Relaxed structures: P63/mcm Y5Si3(0001) on P4/mbm V3B2(110)

2 cells of Y5Si3(0001) on 5 of V3B2(110), with [11-20] along [1-10]; the film is strained by +2.7% and −4.5% in the plane and +0.6% along its normal. The learned potential PET-MAD placed the film on the substrate, for up to three pairs of terminations. DFT then relaxed up to 6 Å on each side of the interface, with the rest of the substrate held and the rest of the film rigid, and the same atoms of each slab alone.

The interface (60 B, 24 Si, 90 V and 40 Y atoms), relaxed in r2SCAN+rVV10:
214
Lattice="0 8.0583 0 -15.0126 0 0 0 0 38.4" pbc="T T F"
B -15.011 2.015 7.167
B -12.008 2.015 7.167
B -9.006 2.015 7.167
B -6.003 2.015 7.167
B -3.001 2.015 7.167
V -13.511 0.606 7.836
V -10.508 0.606 7.836
V -7.505 0.606 7.836
V -4.503 0.606 7.836
V -1.5 0.606 7.836
V -13.512 3.428 7.836
V -10.51 3.428 7.836
V -7.507 3.428 7.836
V -4.505 3.428 7.836
V -1.502 3.428 7.836
B -12.009 5.157 7.995
B -9.007 5.157 7.995
B -6.004 5.157 7.995
B -3.002 5.157 7.995
B 0.001 5.157 7.995
B -12.009 6.932 7.993
B -9.007 6.932 7.993
B -6.004 6.932 7.993
B -3.002 6.932 7.993
B 0.001 6.932 7.993
B -12.011 2.015 8.848
B -9.008 2.015 8.848
B -6.006 2.015 8.848
B -3.003 2.015 8.848
B -0.001 2.015 8.848
V -13.51 6.044 9.256
V -10.508 6.044 9.256
V -7.505 6.044 9.256
V -4.503 6.044 9.256
V -1.5 6.044 9.256
V -12.01 0.011 9.896
V -9.008 0.011 9.896
V -6.005 0.011 9.896
V -3.002 0.011 9.896
V 0 0.011 9.896
V -12.01 4.018 9.898
V -9.008 4.018 9.898
V -6.005 4.018 9.898
V -3.003 4.018 9.898
V 0 4.018 9.898
V -13.512 2.014 10.489
V -10.509 2.014 10.489
V -7.506 2.014 10.489
V -4.504 2.014 10.489
V -1.502 2.014 10.489
B -12.01 6.045 11.005
B -9.007 6.045 11.005
B -6.005 6.045 11.005
B -3.002 6.045 11.005
B 0 6.045 11.005
B -12.011 1.115 11.912
B -9.009 1.115 11.912
B -6.006 1.115 11.912
B -3.003 1.115 11.912
B -0.001 1.115 11.912
B -12.011 2.913 11.911
B -9.008 2.913 11.911
B -6.006 2.913 11.911
B -3.003 2.913 11.911
B -0.001 2.913 11.911
V -13.511 4.608 11.909
V -10.508 4.608 11.909
V -7.506 4.608 11.909
V -4.503 4.608 11.909
V -1.501 4.608 11.909
V -13.512 7.48 11.909
V -10.509 7.48 11.909
V -7.507 7.48 11.909
V -4.504 7.48 11.909
V -1.502 7.48 11.909
B -12.01 6.044 12.794
B -9.008 6.044 12.794
B -6.005 6.044 12.794
B -3.002 6.044 12.794
B 0 6.044 12.794
V -13.514 2.017 13.344
V -10.508 2.017 13.344
V -7.506 2.012 13.349
V -1.502 2.012 13.349
V -4.504 2.011 13.354
V -12.01 0.01 13.913
V -9.003 0.002 13.929
V -0.005 0.002 13.929
V -12.01 4.036 13.909
V -9.001 4.032 13.921
V -6.005 4.031 13.935
V -3.003 4.031 13.935
V -0.007 4.032 13.921
V -6.005 8.053 13.939
V -3.003 8.053 13.939
V -7.501 6.046 14.496
V -4.504 6.05 14.502
V -1.507 6.046 14.496
V -13.521 6.054 14.466
V -10.5 6.054 14.466
B -12.01 2.03 15.041
B -9.007 2.017 15.052
B -6.012 2.004 15.057
B -2.996 2.004 15.057
B -0.001 2.017 15.052
V -13.501 0.597 15.934
V -10.52 0.597 15.934
V -7.512 3.448 15.938
V -4.504 3.444 15.93
V -1.496 3.448 15.938
V -13.512 3.465 15.911
V -10.508 3.465 15.911
B -12.01 5.15 15.879
B -8.993 5.149 15.928
B -0.015 5.149 15.928
B -8.989 6.947 15.941
B -0.019 6.947 15.941
B -12.01 6.965 15.878
V -7.517 0.582 15.953
V -4.504 0.575 15.962
V -1.492 0.582 15.953
B -6.012 5.145 15.959
B -2.996 5.145 15.959
B -6.027 6.952 15.981
B -2.981 6.952 15.981
B -14.981 2.017 16.848
B -9.04 2.017 16.848
B -12.01 2.063 16.843
B -6.039 1.994 16.854
B -2.969 1.994 16.854
V -13.492 6.06 17.189
V -10.528 6.06 17.189
V -4.504 6.052 17.259
V -7.519 6.022 17.362
V -1.489 6.022 17.362
V -12.011 8.02 17.947
V -5.965 4.007 17.985
V -3.043 4.007 17.985
V -14.957 4.074 17.984
V -9.064 4.074 17.984
V -12.01 4.174 17.969
V -14.955 8.001 18.013
V -9.066 8.001 18.013
V -6.026 8.043 18.099
V -2.982 8.043 18.099
V -4.504 1.989 18.368
V -7.615 2.003 18.455
V -1.393 2.003 18.455
V -13.479 2.142 18.481
V -10.542 2.142 18.481
Si -7.471 4.62 19.806
Si -1.537 4.62 19.805
Si -4.504 0.081 20.168
Y -13.798 5.989 20.151
Y -10.224 5.989 20.151
Si -14.888 0.795 20.278
Si -9.133 0.795 20.278
Y -4.505 5.268 20.293
Si -12.011 3.629 20.387
Y -12.011 0.801 20.789
Y -6.178 2.26 20.844
Y -2.831 2.261 20.844
Y -7.174 7.128 21.433
Y -1.835 7.128 21.433
Y -14.681 3.19 21.605
Y -9.341 3.19 21.605
Y -12.011 5.162 23.282
Si -7.452 1.528 23.443
Si -1.558 1.528 23.442
Si -12.011 2.264 23.442
Si -14.99 5.548 23.354
Si -9.032 5.548 23.352
Si -4.505 6.302 23.361
Y -13.898 0.093 23.492
Y -10.124 0.093 23.494
Y -4.505 1.091 23.581
Y -6.322 4.152 23.598
Y -2.687 4.152 23.6
Y -14.532 3.115 24.991
Y -9.491 3.117 24.992
Y -7.026 7.144 24.991
Y -1.985 7.146 24.992
Y -6.348 2.128 26.536
Y -2.663 2.13 26.542
Y -13.854 6.157 26.536
Y -10.17 6.159 26.542
Si -14.954 0.683 26.63
Si -9.067 0.682 26.624
Y -12.012 1.043 26.556
Si -12.008 3.978 26.61
Si -7.447 4.712 26.63
Si -1.56 4.711 26.624
Y -4.506 5.072 26.556
Si -4.502 8.007 26.61
Y -14.518 3.132 28.199
Y -9.501 3.129 28.198
Y -7.012 7.161 28.199
Y -1.995 7.159 28.198
Y -4.508 1.173 29.579
Y -12.014 5.202 29.579
Y -13.855 0.091 29.651
Y -10.166 0.097 29.654
Y -6.349 4.12 29.651
Y -2.66 4.126 29.654
Si -1.477 1.505 29.839
Si -8.983 5.535 29.839
Si -7.535 1.504 29.856
Si -0.029 5.533 29.856
Si -12.01 2.356 29.989
Si -4.504 6.385 29.989
Y -14.57 3.121 31.377
Y -9.459 3.135 31.375
Y -7.063 7.15 31.377
Y -1.952 7.164 31.375

The strained slab of P63/mcm Y5Si3(0001) alone (24 Si and 40 Y atoms), relaxed in r2SCAN+rVV10:
64
Lattice="0 8.0583 0 -15.0126 0 0 0 0 25.6" pbc="T T F"
Y -6.521 2.052 7.21
Y -2.491 2.052 7.21
Y -14.027 6.081 7.21
Y -9.998 6.081 7.211
Si -14.826 0.663 7.329
Si -9.198 0.663 7.328
Y -12.012 1.23 7.326
Si -7.32 4.692 7.329
Si -1.692 4.692 7.328
Y -4.506 5.259 7.327
Si -4.506 0.101 7.439
Si -12.013 4.13 7.439
Y -14.568 3.17 8.63
Y -9.457 3.169 8.63
Y -7.061 7.199 8.63
Y -1.951 7.198 8.63
Y -13.856 0.134 10.326
Y -10.169 0.134 10.328
Y -4.506 1.205 10.306
Si -7.474 1.558 10.348
Si -1.538 1.558 10.347
Y -6.35 4.163 10.326
Y -2.663 4.163 10.328
Y -12.012 5.234 10.306
Si -14.98 5.587 10.348
Si -9.045 5.587 10.347
Si -12.012 2.325 10.356
Si -4.506 6.354 10.356
Y -14.534 3.153 11.953
Y -9.493 3.155 11.954
Y -7.027 7.182 11.953
Y -1.986 7.184 11.954
Y -12.013 1.081 13.518
Y -6.349 2.165 13.498
Y -2.665 2.168 13.503
Y -4.507 5.11 13.518
Y -13.855 6.195 13.498
Y -10.171 6.197 13.503
Si -14.955 0.721 13.591
Si -9.068 0.72 13.585
Si -12.01 4.015 13.572
Si -7.449 4.75 13.591
Si -1.562 4.749 13.585
Si -4.503 8.045 13.572
Y -14.52 3.17 15.161
Y -9.502 3.167 15.16
Y -7.013 7.199 15.161
Y -1.996 7.196 15.16
Y -4.509 1.21 16.54
Y -12.015 5.239 16.54
Y -13.857 0.129 16.613
Y -10.167 0.135 16.615
Y -6.351 4.158 16.613
Y -2.661 4.164 16.615
Si -7.536 1.542 16.817
Si -1.478 1.543 16.8
Si -8.985 5.572 16.8
Si -0.03 5.571 16.817
Si -12.011 2.393 16.95
Si -4.505 6.423 16.95
Y -14.571 3.159 18.338
Y -9.46 3.173 18.337
Y -7.064 7.188 18.338
Y -1.954 7.202 18.337

The interface (60 B, 24 Si, 90 V and 40 Y atoms), relaxed in r2SCAN+rVV10:
214
Lattice="0 8.0583 0 -15.0126 0 0 0 0 38.4" pbc="T T F"
V -13.511 2.019 7.302
V -10.509 2.019 7.302
V -7.506 2.019 7.302
V -4.504 2.019 7.302
V -1.501 2.019 7.302
V -12.011 0.015 7.655
V -9.008 0.015 7.655
V -6.006 0.015 7.655
V -3.003 0.015 7.655
V -0.001 0.015 7.655
V -12.009 4.019 7.654
V -9.007 4.019 7.654
V -6.004 4.019 7.654
V -3.002 4.019 7.654
V 0.001 4.019 7.654
V -13.512 6.043 8.357
V -10.509 6.043 8.357
V -7.507 6.043 8.357
V -4.504 6.043 8.357
V -1.502 6.043 8.357
B -12.011 2.016 8.861
B -9.008 2.016 8.861
B -6.005 2.016 8.861
B -3.003 2.016 8.861
B -0.001 2.016 8.861
V -13.511 0.57 9.737
V -10.508 0.57 9.737
V -7.506 0.57 9.737
V -4.503 0.57 9.737
V -1.501 0.57 9.737
V -13.511 3.458 9.74
V -10.508 3.458 9.74
V -7.506 3.458 9.74
V -4.503 3.458 9.74
V -1.501 3.458 9.74
B -12.011 5.142 9.7
B -9.009 5.142 9.7
B -6.006 5.142 9.7
B -3.003 5.142 9.7
B -0.001 5.142 9.7
B -12.011 6.944 9.7
B -9.008 6.944 9.7
B -6.006 6.944 9.7
B -3.003 6.944 9.7
B -0.001 6.944 9.7
B -12.01 2.014 10.639
B -9.007 2.014 10.639
B -6.005 2.014 10.639
B -3.002 2.014 10.639
B 0 2.014 10.639
V -13.511 6.044 11.168
V -10.509 6.044 11.168
V -7.506 6.044 11.168
V -4.504 6.044 11.168
V -1.501 6.044 11.168
V -12.01 4.035 11.744
V -9.008 4.035 11.744
V -6.005 4.035 11.744
V -3.002 4.035 11.744
V 0 4.035 11.744
V -12.009 8.053 11.742
V -9.007 8.053 11.742
V -6.004 8.053 11.742
V -3.002 8.053 11.742
V 0.001 8.053 11.742
V -13.512 2.014 12.324
V -10.509 2.014 12.324
V -7.507 2.014 12.324
V -4.504 2.014 12.324
V -1.502 2.014 12.324
B -12.01 6.044 12.853
B -9.008 6.044 12.853
B -6.005 6.044 12.853
B -3.002 6.044 12.853
B 0 6.044 12.853
B -6.015 1.109 13.74
B -2.992 1.109 13.74
B -6.012 2.904 13.734
B -2.995 2.904 13.734
V -7.512 4.613 13.743
V -4.504 4.606 13.73
V -1.495 4.613 13.742
V -7.515 7.479 13.74
V -4.504 7.479 13.746
V -1.492 7.479 13.74
B -15.001 1.12 13.754
B -12.01 1.122 13.781
B -9.019 1.12 13.754
B -15.004 2.915 13.758
B -12.01 2.916 13.778
B -9.017 2.915 13.758
V -13.505 4.616 13.767
V -10.515 4.616 13.767
V -13.505 7.481 13.768
V -10.514 7.481 13.768
B -6 6.048 14.623
B -3.007 6.048 14.623
B -14.997 6.051 14.647
B -9.022 6.051 14.647
B -12.01 6.058 14.677
V -4.503 2.001 15.142
V -13.514 2.022 15.223
V -10.505 2.022 15.224
V -7.517 2.014 15.181
V -1.491 2.014 15.181
V -6.008 4.024 15.718
V -2.999 4.023 15.719
V -12.01 0.011 15.841
V -9.004 0.034 15.778
V -0.003 0.033 15.778
V -8.996 4.021 15.777
V -0.011 4.022 15.777
V -12.01 4.058 15.826
V -6.003 8.052 15.759
V -3.004 8.053 15.759
V -4.503 6.049 16.343
V -7.493 6.056 16.27
V -1.513 6.057 16.27
V -13.507 6.065 16.415
V -10.512 6.065 16.415
B -6.012 1.995 16.726
B -2.994 1.995 16.727
B -12.01 2.049 16.87
B -8.974 2.02 16.942
B -0.032 2.02 16.939
B -5.969 5.134 17.644
B -3.038 5.135 17.644
V -4.504 3.399 17.665
B -8.991 5.179 17.703
B -0.016 5.179 17.702
B -8.992 6.946 17.657
B -5.971 6.908 17.717
B -3.036 6.909 17.717
B -0.015 6.946 17.657
V -7.478 0.571 17.823
V -1.528 0.572 17.823
V -13.552 3.464 17.794
V -10.467 3.464 17.795
V -7.466 3.469 17.771
V -1.54 3.469 17.772
V -13.547 0.636 17.857
V -10.472 0.636 17.857
B -12.009 5.212 17.908
V -4.503 0.584 18.04
B -12.01 6.957 17.953
B -5.977 2.034 18.351
B -3.031 2.036 18.353
B -12.01 2.129 18.557
B -8.908 2.095 18.714
B -0.096 2.094 18.711
Si -7.436 5.953 18.859
Si -1.57 5.953 18.859
Y -4.503 5.605 19.68
Si -12.009 3.836 19.783
Y -13.828 6.074 19.77
Y -10.191 6.075 19.771
Si -14.991 0.618 20.086
Si -9.027 0.617 20.085
Y -12.009 0.719 20.532
Si -4.503 0.21 20.641
Y -6.45 2.273 20.585
Y -2.558 2.271 20.59
Y -14.387 3.127 21.376
Y -9.63 3.126 21.375
Y -7.042 7.075 21.511
Y -1.963 7.073 21.512
Y -12.009 5.252 23.12
Si -14.995 5.513 23.103
Si -9.021 5.513 23.102
Si -12.008 2.296 23.182
Si -4.503 6.396 23.227
Y -13.917 0.111 23.282
Y -10.101 0.11 23.284
Si -7.483 1.582 23.273
Si -1.52 1.582 23.273
Y -4.502 1.198 23.373
Y -6.315 4.192 23.453
Y -2.689 4.193 23.455
Y -14.529 3.143 24.829
Y -9.488 3.145 24.83
Y -7.023 7.173 24.829
Y -1.982 7.175 24.83
Y -12.009 1.071 26.394
Y -6.345 2.156 26.374
Y -2.66 2.159 26.379
Si -12.005 4.006 26.448
Y -4.503 5.101 26.394
Y -13.851 6.185 26.374
Y -10.166 6.188 26.379
Si -4.499 8.035 26.448
Si -14.95 0.712 26.467
Si -9.063 0.711 26.461
Si -7.444 4.741 26.467
Si -1.557 4.74 26.461
Y -14.515 3.16 28.037
Y -9.498 3.158 28.036
Y -7.009 7.19 28.037
Y -1.992 7.187 28.036
Y -4.505 1.201 29.416
Y -12.011 5.23 29.416
Y -13.852 0.119 29.489
Y -10.163 0.126 29.491
Y -6.346 4.149 29.489
Y -2.656 4.155 29.491
Si -7.532 1.533 29.693
Si -1.474 1.534 29.676
Si -8.98 5.563 29.676
Si -0.025 5.562 29.693
Si -12.007 2.384 29.826
Si -4.5 6.413 29.826
Y -14.566 3.15 31.214
Y -9.456 3.164 31.213
Y -7.06 7.179 31.214
Y -1.949 7.193 31.213

The interface (60 B, 24 Si, 90 V and 40 Y atoms), relaxed in r2SCAN+rVV10:
214
Lattice="0 8.0583 0 -15.0126 0 0 0 0 38.4" pbc="T T F"
V -12.017 3.979 6.744
V -9.014 3.979 6.744
V -6.012 3.979 6.744
V -3.009 3.979 6.744
V -0.007 3.979 6.744
V -13.513 5.897 7.343
V -10.51 5.897 7.343
V -7.508 5.897 7.343
V -4.505 5.897 7.343
V -1.503 5.897 7.343
B -15.011 2.092 7.866
B -12.008 2.092 7.866
B -9.006 2.092 7.866
B -6.003 2.092 7.866
B -3.001 2.092 7.866
V -13.509 0.659 8.578
V -10.507 0.659 8.578
V -7.505 0.659 8.578
V -4.502 0.659 8.578
V -1.499 0.659 8.578
B -12.011 6.935 8.606
B -9.008 6.935 8.606
B -6.006 6.935 8.606
B -3.003 6.935 8.606
B -0.001 6.935 8.606
V -13.511 3.473 8.701
V -10.509 3.473 8.701
V -7.506 3.473 8.701
V -4.503 3.473 8.701
V -1.501 3.473 8.701
B -12.011 5.14 8.678
B -9.008 5.14 8.678
B -6.006 5.14 8.678
B -3.003 5.14 8.678
B -0.001 5.14 8.678
B -12.009 2.003 9.583
B -9.007 2.003 9.583
B -6.004 2.003 9.583
B -3.002 2.003 9.583
B 0.001 2.003 9.583
V -13.512 6.054 10.092
V -10.509 6.054 10.092
V -7.507 6.054 10.092
V -4.504 6.054 10.092
V -1.502 6.054 10.092
V -12.009 0.004 10.615
V -9.007 0.004 10.615
V -6.004 0.004 10.615
V -3.002 0.004 10.615
V 0.001 0.004 10.615
V -12.01 4.042 10.697
V -9.008 4.042 10.697
V -6.005 4.042 10.697
V -3.003 4.042 10.697
V 0 4.042 10.697
V -13.511 2.008 11.254
V -10.509 2.008 11.254
V -7.506 2.008 11.254
V -4.504 2.008 11.254
V -1.501 2.008 11.254
B -12.01 6.059 11.778
B -9.008 6.059 11.778
B -6.005 6.059 11.778
B -3.003 6.059 11.778
B 0 6.059 11.778
B -12.01 1.121 12.669
B -9.008 1.121 12.669
B -6.005 1.121 12.669
B -3.002 1.121 12.669
B 0 1.121 12.669
B -12.01 2.908 12.669
B -9.008 2.908 12.669
B -6.005 2.908 12.669
B -3.002 2.908 12.669
B 0 2.908 12.669
V -13.511 4.606 12.669
V -10.509 4.606 12.669
V -7.506 4.606 12.669
V -4.504 4.606 12.669
V -1.501 4.606 12.669
V -13.511 7.482 12.669
V -10.509 7.482 12.669
V -7.506 7.482 12.669
V -4.504 7.482 12.669
V -1.501 7.482 12.669
B -9.008 6.049 13.556
B -12.011 6.054 13.56
B -6.004 6.054 13.56
B -3 6.061 13.573
B -0.002 6.061 13.573
V -13.523 2.018 14.095
V -10.509 2.025 14.081
V -7.506 2.025 14.081
V -4.493 2.017 14.095
V -1.501 2.019 14.127
V -12.018 0 14.693
V -5.997 0 14.693
V -3 0.015 14.736
V -0.003 0.015 14.736
V -12.011 4.044 14.666
V -9.008 4.026 14.666
V -6.004 4.044 14.666
V -2.99 4.043 14.7
V -0.012 4.043 14.7
V -9.008 8.052 14.692
V -10.506 6.021 15.243
V -7.509 6.021 15.243
V -13.512 6.049 15.256
V -4.503 6.049 15.256
V -1.501 6.065 15.285
B -12.017 2.033 15.71
B -9.008 2.031 15.748
B -5.998 2.033 15.711
B -2.992 2.03 15.822
B -0.011 2.03 15.823
V -10.499 0.593 16.556
V -7.516 0.593 16.556
V -13.486 0.634 16.687
V -4.529 0.634 16.687
V -10.507 3.434 16.697
V -7.509 3.434 16.697
V -13.526 3.493 16.657
V -4.489 3.493 16.657
B -11.981 5.141 16.689
B -9.008 5.117 16.685
B -6.034 5.141 16.69
B -14.997 5.175 16.734
B -3.018 5.175 16.734
B -11.976 6.92 16.697
B -9.008 6.884 16.713
B -6.039 6.92 16.698
V -1.502 0.621 16.818
V -1.501 3.476 16.787
B -14.981 6.962 16.778
B -3.034 6.961 16.779
B -12.056 2.107 17.394
B -5.958 2.107 17.394
B -9.008 2.016 17.492
B -14.993 2.09 17.586
B -3.023 2.09 17.585
V -1.501 6.046 18.019
V -10.485 5.908 18.098
V -7.531 5.908 18.099
V -13.421 5.972 18.06
V -4.593 5.97 18.062
V -12.243 3.997 18.75
V -9.007 4.021 18.701
V -5.773 3.996 18.75
V -14.903 4.219 18.855
V -3.108 4.219 18.855
Y -10.876 1.065 19.206
Y -7.138 1.064 19.204
Y -14.727 0.022 19.57
Y -3.288 0.021 19.57
Si -11.921 6.437 20.166
Si -6.096 6.437 20.168
Si -1.499 5.623 20.436
Si -13.515 2.577 20.566
Si -4.498 2.578 20.566
Y -1.499 2.734 20.904
Y -9.009 6.687 20.923
Y -10.741 3.869 21.179
Y -7.273 3.869 21.18
Si -9.006 1.537 21.415
Y -13.906 5.109 21.918
Y -4.108 5.114 21.91
Y -11.861 0.669 22.179
Y -6.154 0.672 22.186
Y -1.504 7.012 23.611
Si -9.008 0.047 23.696
Si -1.495 4.099 23.724
Y -14.633 1.924 23.828
Y -3.371 1.93 23.824
Si -11.985 3.313 23.876
Si -6.029 3.308 23.877
Si -13.597 7.316 23.988
Si -4.413 7.319 23.987
Y -9.009 2.925 24.06
Y -10.838 5.902 24.065
Y -7.168 5.899 24.062
Y -11.524 0.864 25.457
Y -6.483 0.866 25.458
Y -13.989 4.895 25.458
Y -4.018 4.893 25.457
Y -1.508 2.827 27.038
Y -10.85 3.903 27.014
Y -7.173 3.9 27.005
Y -9.015 6.856 27.038
Y -14.679 7.929 27.005
Y -3.344 7.932 27.014
Si -9.032 1.727 27.076
Si -13.556 2.428 27.055
Si -4.423 2.483 27.094
Si -1.525 5.757 27.076
Si -11.93 6.512 27.094
Si -6.05 6.457 27.055
Y -6.478 0.855 28.553
Y -13.985 4.884 28.553
Y -11.568 0.886 28.783
Y -4.062 4.915 28.783
Y -9.087 2.905 30.007
Y -1.581 6.934 30.007
Y -14.641 1.823 30.076
Y -3.384 1.948 30.097
Y -7.134 5.852 30.076
Y -10.89 5.977 30.097
Si -8.877 0.021 30.174
Si -6.147 3.207 30.201
Si -1.371 4.05 30.174
Si -13.653 7.236 30.201
Si -12.044 3.404 30.266
Si -4.538 7.433 30.266
Y -6.548 0.859 31.687
Y -14.055 4.888 31.687

The strained slab of P63/mcm Y5Si3(0001) alone (24 Si and 40 Y atoms), relaxed in r2SCAN+rVV10:
64
Lattice="0 8.0583 0 -15.0126 0 0 0 0 25.6" pbc="T T F"
Y -11.477 0.77 6.487
Y -6.531 0.77 6.485
Si -9.005 1.721 7.798
Si -13.479 2.369 7.886
Si -4.532 2.368 7.886
Y -1.498 2.853 8.102
Si -11.856 6.587 8.112
Si -6.152 6.588 8.109
Y -10.877 3.919 8.16
Y -7.132 3.916 8.165
Y -14.6 7.842 8.301
Y -3.408 7.844 8.3
Y -9.002 6.933 8.356
Si -1.497 5.658 8.674
Y -13.836 4.831 9.479
Y -4.171 4.831 9.472
Y -11.463 1.002 9.657
Y -6.546 0.998 9.663
Si -1.498 4.169 10.882
Y -3.334 1.954 11.249
Si -13.567 7.391 11.183
Si -4.444 7.393 11.183
Si -9.005 0.104 11.263
Y -14.666 1.952 11.25
Y -9.008 3.047 11.322
Si -11.941 3.374 11.26
Si -6.065 3.374 11.258
Y -10.862 5.976 11.28
Y -7.141 5.974 11.284
Y -1.503 7.043 11.309
Y -11.523 0.923 12.834
Y -6.482 0.925 12.835
Y -13.989 4.954 12.835
Y -4.017 4.952 12.834
Si -13.556 2.486 14.431
Y -1.508 2.885 14.414
Y -10.849 3.962 14.39
Y -7.172 3.959 14.381
Si -6.049 6.515 14.431
Y -9.014 6.915 14.414
Y -14.679 7.988 14.381
Y -3.343 7.991 14.39
Si -9.031 1.786 14.453
Si -4.423 2.542 14.47
Si -1.525 5.815 14.453
Si -11.929 6.571 14.47
Y -6.478 0.914 15.929
Y -13.984 4.943 15.929
Y -11.568 0.944 16.159
Y -4.061 4.973 16.159
Y -9.086 2.963 17.383
Y -1.58 6.993 17.383
Y -14.64 1.881 17.452
Y -3.383 2.007 17.473
Y -7.134 5.911 17.452
Y -10.89 6.036 17.473
Si -8.876 0.08 17.55
Si -6.146 3.265 17.578
Si -12.043 3.462 17.642
Si -1.37 4.109 17.55
Si -13.653 7.294 17.578
Si -4.537 7.492 17.642
Y -6.548 0.918 19.064
Y -14.054 4.947 19.064
